Relaxed point defects in YNi4In6 (I-42m)

Each is one defect in a periodic cell, named by the atoms that it adds and removes. Nearby atoms may have rearranged, and its site needn't be the most stable one. Unless it was free, the lattice is the bulk crystal's, which may come from another functional.

One Ni vacancy (In30Ni19Y5), relaxed in r2SCAN:
54
Lattice="0 0 9.5095 -9.9472 -3.3157 -4.7547 3.3157 -9.9472 4.7547" pbc="T T T"
In -8.797 -4.425 -1.975
Ni -4.437 -4.399 -0.648
In -6.613 -9.91 0.019
In -3.319 -6.629 0.005
Y -6.648 -6.545 -0.002
In -6.719 -3.223 -0.035
Ni -4.453 -2.197 0.633
Ni -4.369 -8.877 0.663
Ni -8.882 -4.386 0.656
Ni -2.227 -4.419 0.653
In -2.077 -8.728 1.976
In -4.539 -4.489 1.995
In -2.162 -2.146 2.006
In -4.523 -11.154 2.091
In -5.438 -7.835 2.735
In -1.17 -5.447 2.739
In -7.84 -5.428 2.762
Ni -7.708 -7.734 4.118
Ni -1.087 -7.736 4.117
Ni -5.55 -5.548 4.099
Ni 1.108 -5.527 4.101
Ni -1.154 -1.151 4.123
In -6.547 -10.018 4.728
In -3.308 -6.588 4.75
In 0.068 -9.947 4.764
Y -3.182 -9.818 4.758
In -6.621 -3.312 4.77
Y -3.32 -3.305 4.763
In 0.003 -3.316 4.754
Ni -5.503 -7.76 5.386
Ni 1.124 -7.716 5.423
Ni -7.741 -5.521 5.425
Ni -1.081 -5.54 5.405
In -5.415 -12.046 6.721
In -7.793 -7.824 6.758
In -1.148 -7.817 6.769
In -5.441 -5.451 6.752
In 1.21 -5.413 6.755
In -1.195 -1.19 6.775
In -2.137 -11.134 7.509
In -4.495 -8.758 7.513
In 2.218 -8.793 7.531
In -2.125 -4.517 7.509
In -4.537 -2.115 7.505
Ni -2.201 -8.838 8.844
Ni -4.421 -11.051 8.881
Ni -2.241 -2.244 8.854
Y -6.578 -13.23 9.511
In 0.001 -9.943 9.511
Y 0.074 -6.638 9.497
In -0.003 -3.313 9.528
Ni -2.246 -11.021 10.164
Ni 2.25 -8.875 10.164
In 1.225 -7.814 12.266

One interstitial H atom (HIn6Ni4Y), relaxed in r2SCAN with the lattice free:
12
Lattice="-6.6614 0 0 -6.6614 -6.6614 0 16.6535 16.6535 4.7884" pbc="T T T"
H -10.003 -3.353 0.043
In -6.672 -3.353 0.043
Y -6.672 -0.022 0.043
In -3.342 -0.022 0.043
Ni -4.458 -2.236 0.701
Ni -2.225 2.191 0.701
In -4.571 2.079 2.071
In -2.112 4.538 2.071
In 1.219 5.409 2.803
In 5.421 7.868 2.803
Ni 5.534 12.183 4.173
Ni 7.767 14.417 4.173

One Y vacancy (In30Ni20Y4), relaxed in r2SCAN:
54
Lattice="0 0 9.5095 -9.9472 -3.3157 -4.7547 3.3157 -9.9472 4.7547" pbc="T T T"
In -8.796 -4.46 -2.139
In -4.541 -2.091 -1.994
Ni -4.353 -4.366 -0.647
In -6.646 -10.166 -0.006
Y -6.651 -6.734 -0.025
In -3.316 -6.631 0
In -6.648 -3.36 0.005
Ni -4.501 -8.809 0.638
Ni -2.13 -4.454 0.638
Ni -4.44 -2.172 0.635
Ni -8.891 -4.385 0.674
In -4.498 -11.099 2.014
In -2.17 -8.778 1.986
In -4.461 -4.485 1.986
In -2.134 -2.164 2.014
In -7.783 -5.449 2.741
In -5.462 -7.777 2.769
In -1.169 -5.486 2.769
Ni -5.562 -12.207 4.081
Ni -7.775 -7.756 4.119
Ni -1.139 -7.817 4.116
Ni 1.144 -5.507 4.119
Ni -5.493 -5.446 4.116
Ni -1.069 -1.056 4.081
In -6.587 -9.964 4.75
Y -3.213 -9.967 4.78
In 0.219 -9.961 4.76
In -3.316 -6.631 4.755
In -6.85 -3.302 4.76
Y -3.419 -3.296 4.78
In -0.044 -3.299 4.75
Ni -5.581 -7.669 5.402
Ni 0.96 -7.617 5.443
Ni -7.591 -5.646 5.443
Ni -1.05 -5.594 5.402
In -7.856 -7.857 6.749
In 1.225 -5.406 6.749
In -1.229 -7.864 6.79
In -5.402 -5.398 6.79
In -5.487 -12.112 6.894
In -1.144 -1.151 6.894
In 2.164 -8.803 7.37
In -2.091 -11.172 7.515
In -4.549 -8.718 7.474
In -2.083 -4.545 7.474
Ni -4.301 -10.907 8.821
Ni -2.331 -2.356 8.821
Ni -2.279 -8.897 8.862
In 0.016 -9.903 9.514
Y 0.02 -6.529 9.484
In 0.014 -3.097 9.504
Ni -2.192 -11.091 10.145
Ni 2.26 -8.878 10.183
In 1.152 -7.813 12.25

One In vacancy (In29Ni20Y5), relaxed in r2SCAN:
54
Lattice="0 0 9.5095 -9.9472 -3.3157 -4.7547 3.3157 -9.9472 4.7547" pbc="T T T"
In -8.834 -4.428 -2.171
In -4.551 -2.081 -1.978
Ni -2.352 -2.34 -0.67
Ni -4.4 -4.35 -0.627
In -6.678 -10.094 0.038
Y -6.691 -6.669 -0.01
In -3.345 -6.604 0.006
In -6.686 -3.313 -0.005
Ni -4.549 -8.742 0.668
Ni -8.91 -4.413 0.657
Ni -2.163 -4.434 0.657
Ni -4.47 -2.153 0.65
In -2.179 -8.762 1.975
In -4.494 -4.465 1.999
In -2.158 -2.143 2.023
In -4.534 -11.077 2.053
In -5.505 -7.732 2.785
In -1.193 -5.483 2.769
In -7.816 -5.423 2.772
Ni -5.616 -12.21 4.083
Ni -1.161 -7.811 4.112
Ni -7.809 -7.747 4.131
Ni 1.119 -5.47 4.13
Ni -5.502 -5.416 4.138
Ni -1.077 -1.019 4.08
In -0.105 -3.3 4.719
In -6.6 -9.95 4.752
Y -3.199 -9.902 4.769
In 0.202 -9.944 4.77
In -3.338 -6.616 4.76
In -6.851 -3.287 4.808
Y -3.444 -3.298 4.792
Ni -5.611 -7.647 5.41
Ni 0.929 -7.59 5.444
Ni -7.614 -5.632 5.45
Ni -1.08 -5.588 5.407
In -7.877 -7.836 6.763
In -1.258 -7.849 6.795
In -5.421 -5.383 6.805
In 1.183 -5.371 6.758
In -1.241 -1.196 6.837
Y -5.536 -12.129 6.992
In 2.149 -8.782 7.341
In -2.135 -11.15 7.515
In -4.572 -8.694 7.475
In -2.115 -4.535 7.486
Ni -4.262 -10.809 8.945
Ni -2.313 -8.873 8.874
In -0.026 -9.908 9.461
Y 0.007 -6.522 9.49
In -0.013 -3.105 9.519
Ni -2.184 -11.097 10.166
Ni 2.189 -8.849 10.164
In 1.143 -7.79 12.27
